Relaxed point defects in Cd4ZnO5 (R3m)

Each is one defect in a periodic cell, named by the atoms that it adds and removes. Nearby atoms may have rearranged, and its site needn't be the most stable one. Unless it was free, the lattice is the bulk crystal's, which may come from another functional.

One interstitial O atom (Cd28O36Zn7), relaxed in r2SCAN with the lattice free:
71
Lattice="8.7722 2.9854 -0.0106 1.7118 9.0791 -0.0001 13.9599 16.0895 14.5338" pbc="T T T"
Cd 1.722 3.041 0.057
Cd 6.965 6.014 0.053
Cd 3.447 6.088 0.068
Cd 5.228 9.079 0.058
O 8.693 8.981 2.08
O 6.903 12.128 2.136
O 10.53 12.142 2.073
O 6.954 6.016 2.236
O 10.493 6.044 2.226
O 3.429 6.088 2.249
O 5.21 9.084 2.238
Cd 8.712 11.085 2.648
Cd 6.961 8.056 3.037
Cd 5.188 11.117 3.046
Cd 10.444 14.1 3.032
Cd 5.175 5.04 3.053
Cd 10.423 8.08 3.052
Cd 12.182 11.108 3.055
O 9.405 10.705 4.704
O 10.588 7.926 5.248
O 7.018 8.051 5.249
O 8.186 11.378 5.248
O 13.896 14.04 5.24
O 10.44 14.11 5.244
O 12.368 11.051 5.253
O 6.912 14.173 5.257
Zn 10.792 9.88 5.827
Zn 6.784 10.001 5.806
Zn 14.057 10.056 5.788
Zn 12.177 13.058 5.778
Zn 8.658 13.288 5.809
Zn 14 16.03 5.779
Zn 10.501 16.123 5.775
O 10.543 10.011 7.73
O 15.71 13.019 7.73
O 8.73 13.131 7.743
O 12.201 13.059 7.715
O 10.488 16.123 7.71
O 14.014 16.053 7.72
O 15.742 19.107 7.733
Cd 10.451 12.047 8.524
Cd 15.774 15.049 8.524
Cd 12.229 15.087 8.513
Cd 10.443 18.148 8.513
Cd 13.939 12.045 8.554
Cd 14.012 18.065 8.554
Cd 17.509 18.136 8.558
O 10.461 12.051 10.711
O 12.212 15.088 10.698
O 15.754 15.075 10.711
O 13.968 18.078 10.726
O 17.493 18.129 10.731
O 15.668 21.131 10.729
O 19.2 21.135 10.692
Cd 13.977 14.091 11.51
Cd 12.171 17.115 11.512
Cd 15.746 17.1 11.534
Cd 19.231 17.065 11.512
Cd 13.918 20.104 11.535
Cd 17.439 20.155 11.548
Cd 19.196 23.136 11.581
O 15.768 17.129 13.712
O 20.938 20.106 13.689
O 17.405 20.172 13.728
O 22.684 23.054 13.703
O 15.678 23.167 13.696
O 20.925 26.158 13.698
O 19.185 23.143 13.761
Cd 13.971 16.142 14.435
Cd 22.689 25.104 14.432
Cd 19.155 19.119 14.472

One interstitial Li atom (Cd28LiO35Zn7), relaxed in r2SCAN with the lattice free:
71
Lattice="-8.7232 -3.0218 0 6.9786 -6.0436 0 -20.9358 4.0291 14.6024" pbc="T T T"
Cd -3.481 -6.041 0.016
Cd 0 -6.045 0.023
Cd 3.497 -6.035 0.037
Cd -8.718 -3.035 0.037
Cd -5.242 -3.019 0.016
Cd -1.757 -3.022 0.037
Cd 1.745 -3.033 0.016
O -6.982 -6.047 2.204
O -3.486 -6.048 2.204
O 0 -6.045 2.205
O -8.727 -3.031 2.222
O -5.233 -3.019 2.204
O -1.749 -3.017 2.222
O -3.481 -0.001 2.222
Cd -5.237 -7.046 3.028
Cd -6.971 -4.032 3.028
Cd -3.493 -4.037 3.028
Cd -0.003 -4.033 3.029
Cd -8.719 -1.011 3.029
Cd -5.234 -1.005 3.029
Cd -10.468 -4.031 3.07
O -8.712 -7.066 5.255
O -10.468 -4.031 5.279
O -6.968 -4.039 5.255
O -3.501 -4.036 5.255
O -12.211 -0.996 5.255
O -8.717 -0.993 5.255
O -5.25 -1.012 5.255
Zn -12.32 -5.095 5.73
Zn -8.62 -5.103 5.73
Zn -10.463 -1.895 5.73
Zn -5.234 -5.038 5.782
Zn -13.945 -2.029 5.78
Zn -6.995 -2.02 5.78
Zn -8.718 1.022 5.78
Li -10.468 -4.031 7.134
O -8.88 -4.952 7.696
O -12.059 -4.945 7.696
O -10.464 -2.196 7.696
O -17.497 -2.098 7.721
O -6.882 -2.02 7.721
O -14.002 -1.931 7.721
O -12.212 1.005 7.729
Cd -13.819 -6.03 8.531
Cd -10.523 -0.129 8.531
Cd -14.039 0.11 8.531
Cd -15.702 -3.024 8.566
Cd -12.356 -2.938 8.676
Cd -8.577 -2.942 8.676
Cd -17.449 -0.169 8.676
O -19.201 -3.048 10.702
O -15.702 -3.024 10.736
O -20.91 0.002 10.702
O -13.973 0.019 10.702
O -12.228 -3.02 10.805
O -8.712 -3.011 10.805
O -17.441 -0.018 10.805
Cd -13.982 -4.055 11.625
Cd -17.455 -3.997 11.625
Cd -22.642 -1.004 11.605
Cd -19.206 -1.044 11.605
Cd -15.668 -1.019 11.625
Cd -12.235 -0.979 11.605
Cd -17.446 2.013 11.617
O -20.946 -4.028 13.775
O -26.169 -1.009 13.791
O -22.672 -1.001 13.775
O -19.188 -1.02 13.775
O -15.689 -1.011 13.792
O -24.429 2.025 13.792
O -20.944 2.003 13.792

One interstitial N atom (Cd28NO35Zn7, net moment 2 μB), relaxed in r2SCAN with the lattice free:
71
Lattice="-1.7852 -9.1339 -0.0244 7.0371 -6.0693 0.0091 -21.1009 4.0366 14.4889" pbc="T T T"
Cd 3.459 -12.15 0.015
Cd 5.276 -9.149 0.028
Cd -0.061 -6.132 0.002
Cd 3.479 -6.099 0.013
O -0.049 -12.291 2.083
O -1.897 -9.103 2.084
O 1.733 -9.139 2.162
O -3.574 -6.085 2.202
O -0.054 -6.139 2.197
O 3.473 -6.097 2.207
O -1.764 -3.066 2.216
Cd -0.102 -10.192 2.5
Cd -3.587 -10.164 2.966
Cd -5.319 -7.134 2.972
Cd -1.824 -7.121 2.997
Cd 1.719 -7.118 2.994
Cd -3.545 -4.057 2.996
Cd -0.017 -4.111 2.997
N -7.563 -4.356 4.811
O -3.663 -10.19 5.194
O -8.862 -7.202 5.193
O -5.221 -7.127 5.207
O -1.784 -7.082 5.229
O -3.444 -4.061 5.226
O -5.27 -0.908 5.214
O -6.591 -3.798 5.376
Zn -5.386 -11.149 5.74
Zn -7.016 -8.047 5.741
Zn -3.515 -8.206 5.751
Zn -9.193 -5.31 5.77
Zn -1.752 -5.086 5.784
Zn -4.832 -5.3 5.871
Zn -7.02 -1.537 5.87
O -10.592 -8.143 7.693
O -7.06 -8.1 7.671
O -12.386 -5.105 7.661
O -8.862 -5.11 7.653
O -5.229 -5.124 7.73
O -10.565 -2.079 7.67
O -7.048 -1.965 7.731
Cd -7.099 -12.204 8.478
Cd -10.64 -6.109 8.519
Cd -7.063 -6.068 8.481
Cd -12.347 -3.07 8.478
Cd -8.791 -3.073 8.479
Cd -8.806 -9.066 8.578
Cd -10.51 -0.089 8.584
O -14.118 -6.128 10.649
O -12.334 -9.192 10.714
O -10.612 -6.09 10.682
O -12.342 -3.065 10.655
O -8.795 -3.059 10.66
O -15.852 -3.049 10.724
O -14.101 -0.014 10.652
Cd -15.873 -7.132 11.497
Cd -12.361 -7.143 11.477
Cd -17.593 -4.115 11.511
Cd -14.086 -4.102 11.481
Cd -10.569 -4.048 11.484
Cd -15.872 -0.998 11.492
Cd -12.356 -1.04 11.492
O -19.392 -7.119 13.642
O -21.16 -4.115 13.649
O -19.399 -1.118 13.649
O -15.869 -7.133 13.68
O -17.573 -4.092 13.692
O -14.086 -4.091 13.671
O -15.909 -0.989 13.672
Cd -19.361 -5.079 14.424
Cd -14.151 -2.033 14.393
Cd -19.353 0.921 14.381

One interstitial C atom (CCd28O35Zn7), relaxed in r2SCAN with the lattice free:
71
Lattice="-8.7594 -3.0511 -0.0621 7.0024 -6.0883 0.1356 -20.8629 3.9036 14.2516" pbc="T T T"
Cd -5.278 -3.018 -0.014
Cd -1.768 -9.001 0.222
O -3.706 0.108 1.942
O -1.758 -2.999 2.062
Cd -1.785 -0.821 2.127
O -3.513 -6.109 2.205
O -0.076 -6.106 2.244
O -7.08 -6.031 2.174
O -5.283 -3.061 2.183
Cd -8.8 -1.227 2.707
Cd -3.464 -4.047 2.949
Cd -5.295 -0.993 2.937
Cd -5.322 -7.069 2.97
Cd -0.076 -4.048 3.012
Cd -6.997 -4.055 3.059
O -9.167 -3.611 3.822
O -11.021 -4.296 4.707
C -9.753 -4.341 4.734
O -12.155 -1.051 5.048
O -8.61 -1.01 4.977
O -8.513 -7.315 5.146
O -5.23 -1.163 5.137
O -3.353 -4.226 5.164
O -6.721 -4.164 5.252
Zn -13.847 -2.216 5.586
Zn -10.367 -1.545 5.647
Zn -8.543 0.953 5.57
Zn -12.45 -5.376 5.669
Zn -6.95 -2.133 5.655
Zn -8.384 -5.369 5.799
Zn -5.086 -5.143 5.765
O -17.361 -2.154 7.451
O -13.818 -2.176 7.52
O -10.337 -2.115 7.474
O -12.156 -5.224 7.57
O -6.917 -2.129 7.594
O -12.045 0.895 7.577
O -8.535 -5.282 7.718
Cd -12.063 -3.178 8.33
Cd -15.607 -3.142 8.309
Cd -17.394 -0.129 8.268
Cd -13.949 -6.194 8.407
Cd -8.643 -3.201 8.371
Cd -13.764 -0.177 8.39
Cd -10.307 -0.107 8.437
O -20.933 -0.059 10.443
O -19.13 -3.158 10.532
O -15.635 -3.155 10.487
O -12.087 -3.154 10.512
O -17.397 -0.122 10.452
O -8.647 -3.175 10.557
O -13.834 -0.139 10.553
Cd -22.665 -1.141 11.229
Cd -19.189 -1.09 11.248
Cd -17.368 -4.2 11.31
Cd -15.638 -1.122 11.299
Cd -17.386 1.9 11.294
Cd -13.868 -4.101 11.37
Cd -12.111 -1.159 11.424
O -22.659 -1.163 13.412
O -26.136 -1.144 13.414
O -19.244 -1.036 13.431
O -24.412 1.906 13.366
O -20.88 2.046 13.418
O -20.885 -4.19 13.532
O -15.619 -1.141 13.473
Cd -17.477 -2.083 14.111
Cd -22.611 0.889 14.09
Cd -24.404 -2.179 14.258
Cd -20.913 -2.14 14.304
Cd -19.183 0.979 14.295

One interstitial Fe atom (Cd28FeO35Zn7, net moment 4.2 μB), relaxed in r2SCAN with the lattice free:
71
Lattice="-1.8181 -9.104 -0.0031 7.0266 -6.0221 -0.0091 6.9321 -20.1606 14.557" pbc="T T T"
Cd 1.729 -3.029 0.003
O 1.734 -9.08 2.118
O 5.22 -15.136 2.186
O -0.08 -12.123 2.203
O 3.452 -12.101 2.168
O 6.995 -12.095 2.184
O 5.265 -9.056 2.178
O 3.512 -6.043 2.162
Cd 1.701 -13.125 2.949
Cd 5.218 -13.094 2.942
Cd 3.49 -10.061 2.93
Cd 1.758 -7.07 2.931
Cd 3.456 -16.132 2.952
Cd 7.005 -16.109 2.954
Cd 7.018 -10.072 2.963
O 7.558 -15.78 5.063
O 5.116 -19.241 5.23
O 3.307 -16.188 5.22
O 1.741 -13.104 5.199
O 5.22 -13.14 5.193
O 8.807 -12.943 5.171
O 3.601 -10.081 5.18
Zn 7.081 -13.809 5.6
Zn 1.999 -11.152 5.611
Zn 7.032 -20.099 5.728
Zn 1.518 -17.201 5.728
Zn 3.454 -14.139 5.72
Zn 5.198 -11.195 5.744
Fe 4.498 -17.543 5.829
Zn 6.763 -16.238 6.712
O 5.235 -17.109 7.561
O 8.441 -17.094 7.572
O 6.875 -14.354 7.568
O 8.646 -23.259 7.668
O 3.323 -20.289 7.695
O 6.833 -20.261 7.658
O 3.326 -14.11 7.658
Cd 5.085 -21.341 8.463
Cd 8.635 -21.227 8.499
Cd 3.359 -18.269 8.528
Cd 10.305 -18.089 8.469
Cd 6.932 -24.195 8.619
Cd 6.905 -18.375 8.676
Cd 4.99 -15.018 8.661
O 8.588 -27.231 10.628
O 5.127 -21.241 10.626
O 6.872 -24.228 10.747
O 10.423 -24.22 10.658
O 8.654 -21.185 10.668
O 6.894 -18.166 10.775
O 5.145 -15.151 10.763
Cd 10.37 -28.199 11.507
Cd 8.661 -25.228 11.55
Cd 5.111 -25.232 11.59
Cd 6.895 -22.174 11.553
Cd 10.392 -22.208 11.551
Cd 5.129 -19.235 11.552
Cd 8.703 -19.172 11.557
O 8.602 -31.303 13.715
O 6.874 -28.254 13.721
O 10.409 -28.227 13.677
O 8.652 -25.214 13.721
O 12.19 -25.209 13.712
O 6.906 -22.185 13.724
O 12.146 -31.253 13.751
Cd 10.382 -32.282 14.526
Cd 5.122 -29.264 14.55
Cd 8.659 -29.258 14.49
Cd 12.17 -29.212 14.532
Cd 6.897 -26.229 14.548
Cd 10.425 -26.211 14.526
